Relaxed surfaces of MnTaLiH6 (F-43m)

Miller indices refer to the conventional cell with roughly a = 6.1 Å. A slab's termination, or an adsorbate's site, needn't be the most stable one. Unless it was free, the lattice is the bulk crystal's, which may come from another functional.

A (111) slab (72 H, 12 Li, 12 Mn and 12 Ta atoms, net moment 11.7 μB), relaxed in r2SCAN with the first 36 atoms held:
108
Lattice="7.5436 0 0 0 8.7106 0 0 0 23.8709" pbc="T T F"
H 1.2 0 11.006
Li 5.029 0 11.046
H 6.944 1.039 11.006
H 3.172 1.138 11.006
Li 1.257 2.178 11.046
H 4.972 2.178 11.006
H 3.172 3.217 11.006
H 6.944 3.316 11.006
H 1.2 4.355 11.006
Li 5.029 4.355 11.046
H 6.944 5.395 11.006
H 3.172 5.494 11.006
Li 1.257 6.533 11.046
H 4.972 6.533 11.006
H 3.172 7.572 11.006
H 6.944 7.671 11.006
Mn 2.515 0 11.935
Mn 6.286 2.178 11.935
Mn 2.515 4.355 11.935
Mn 6.286 6.533 11.935
Ta 0 0 12.824
Ta 3.772 2.178 12.824
Ta 0 4.355 12.824
Ta 3.772 6.533 12.824
H 3.829 0 12.865
H 5.629 1.039 12.865
H 1.857 1.138 12.865
H 0.057 2.178 12.865
H 1.857 3.217 12.865
H 5.629 3.316 12.865
H 3.829 4.355 12.865
H 5.629 5.395 12.865
H 1.857 5.494 12.865
H 0.057 6.533 12.865
H 1.857 7.572 12.865
H 5.629 7.671 12.865
Li 0.001 0 7.499
H 3.73 0 7.536
H 1.907 1.052 7.536
H 5.679 1.125 7.536
Li 3.772 2.178 7.499
H 7.502 2.178 7.536
H 5.679 3.23 7.536
H 1.907 3.303 7.536
Li 0.001 4.355 7.499
H 3.73 4.355 7.536
H 1.907 5.408 7.536
H 5.679 5.481 7.536
Li 3.772 6.533 7.499
H 7.502 6.533 7.536
H 5.679 7.585 7.536
H 1.907 7.658 7.536
Mn 5.029 0 8.51
Mn 1.258 2.178 8.51
Mn 5.029 4.355 8.51
Mn 1.258 6.533 8.51
Ta 2.515 0 9.201
Ta 6.287 2.178 9.201
Ta 2.515 4.355 9.201
Ta 6.287 6.533 9.201
H 6.37 0 9.358
H 0.588 1.018 9.359
H 4.36 1.16 9.359
H 2.598 2.178 9.358
H 4.36 3.195 9.359
H 0.588 3.338 9.359
H 6.37 4.355 9.358
H 0.588 5.373 9.359
H 4.36 5.515 9.359
H 2.598 6.533 9.358
H 4.36 7.551 9.359
H 0.588 7.693 9.359
Li 2.514 0 14.595
H 6.24 0 14.621
H 4.424 1.049 14.621
H 0.652 1.129 14.621
H 2.468 2.178 14.621
Li 6.286 2.178 14.595
H 0.652 3.226 14.621
H 4.424 3.307 14.621
Li 2.514 4.355 14.595
H 6.24 4.355 14.621
H 4.424 5.404 14.621
H 0.652 5.484 14.621
H 2.468 6.533 14.621
Li 6.286 6.533 14.595
H 0.652 7.582 14.621
H 4.424 7.662 14.621
Mn 0 0 15.582
Mn 3.772 2.178 15.582
Mn 0 4.355 15.582
Mn 3.772 6.533 15.582
Ta 5.029 0 16.226
Ta 1.257 2.178 16.226
Ta 5.029 4.355 16.226
Ta 1.257 6.533 16.226
H 1.279 0 16.578
H 3.132 1.07 16.578
H 6.904 1.108 16.578
H 5.051 2.178 16.578
H 6.904 3.247 16.578
H 3.132 3.285 16.578
H 1.279 4.355 16.578
H 3.132 5.425 16.578
H 6.904 5.463 16.578
H 5.051 6.533 16.578
H 3.132 7.641 16.578
H 6.904 7.603 16.578

A (110) slab (72 H, 12 Li, 12 Mn and 12 Ta atoms, net moment 11.9 μB), relaxed in r2SCAN:
108
Lattice="7.5436 0 0 2.5145 7.1122 0 0 0 28.0648" pbc="T T F"
H 6.914 0.951 7.526
H 5.716 2.646 7.526
H 4.4 4.507 7.526
H 3.201 6.202 7.526
Li 4.906 0.802 8.303
Li 2.392 4.358 8.303
H 1.317 0.931 8.512
H 6.346 4.487 8.512
H 3.713 2.626 8.648
H 8.742 6.182 8.648
Mn 0.002 0.002 8.727
Ta 7.312 2.503 8.663
Mn 5.032 3.558 8.727
Ta 4.797 6.059 8.663
H 3.138 0.887 9.62
H 1.882 2.663 9.62
H 8.167 4.443 9.62
H 6.911 6.219 9.62
H 6.907 0.952 9.837
H 5.714 2.638 9.837
H 4.392 4.508 9.837
H 3.199 6.194 9.837
H 7.514 2.646 10.74
Ta 3.766 2.663 10.699
H 4.999 6.202 10.74
Ta 8.795 6.219 10.699
Mn 3.798 0.018 10.807
Li 1.281 0.906 10.783
H 5.098 0.938 10.764
Mn 1.283 3.574 10.807
H 2.584 4.494 10.764
Li 6.31 4.462 10.783
H 6.902 0.947 11.829
H 5.708 2.635 11.829
H 4.387 4.503 11.829
H 3.194 6.191 11.829
H 3.112 0.929 11.922
H 1.913 2.624 11.922
H 8.141 4.485 11.922
H 6.942 6.18 11.922
Mn 0.015 0.011 12.944
Li 5.056 0.908 12.932
Ta 7.568 2.684 12.94
Mn 5.044 3.567 12.944
Li 2.541 4.464 12.932
Ta 5.053 6.24 12.94
H 1.326 0.937 12.953
H 3.741 2.646 12.95
H 6.355 4.493 12.953
H 8.77 6.202 12.95
H 3.133 0.943 13.993
H 1.934 2.64 13.993
H 8.162 4.499 13.993
H 6.963 6.196 13.993
H 6.905 0.943 14.072
H 5.706 2.64 14.072
H 4.391 4.499 14.072
H 3.191 6.196 14.072
Mn 3.787 0.011 15.121
Li 1.284 0.908 15.133
H 5.097 0.937 15.112
H 7.513 2.646 15.114
Ta 3.796 2.684 15.125
Mn 1.272 3.567 15.121
H 2.583 4.493 15.112
Li 6.313 4.464 15.133
H 4.999 6.202 15.114
Ta 8.825 6.24 15.125
H 6.884 0.929 16.143
H 5.685 2.624 16.143
H 4.369 4.485 16.143
H 3.171 6.18 16.143
H 3.13 0.947 16.236
H 1.937 2.635 16.236
H 8.159 4.503 16.236
H 6.966 6.191 16.236
Mn 0.026 0.018 17.258
H 1.326 0.938 17.301
Li 5.053 0.906 17.282
H 3.742 2.646 17.325
Mn 5.055 3.574 17.258
Li 2.538 4.462 17.282
H 6.356 4.494 17.301
H 8.771 6.202 17.325
Ta 7.537 2.663 17.366
Ta 5.023 6.219 17.366
H 3.135 0.952 18.228
H 1.942 2.638 18.228
H 8.164 4.508 18.228
H 6.971 6.194 18.228
H 6.91 0.887 18.444
H 5.654 2.663 18.444
H 4.395 4.443 18.444
H 3.14 6.219 18.444
Mn 3.774 0.002 19.338
Mn 1.26 3.558 19.338
Ta 3.54 2.503 19.402
H 7.485 2.626 19.417
Ta 8.569 6.059 19.402
H 4.971 6.182 19.417
H 5.089 0.931 19.553
H 2.574 4.487 19.553
Li 1.134 0.802 19.761
Li 6.164 4.358 19.761
H 3.143 0.951 20.539
H 1.944 2.646 20.539
H 8.172 4.507 20.539
H 6.973 6.202 20.539
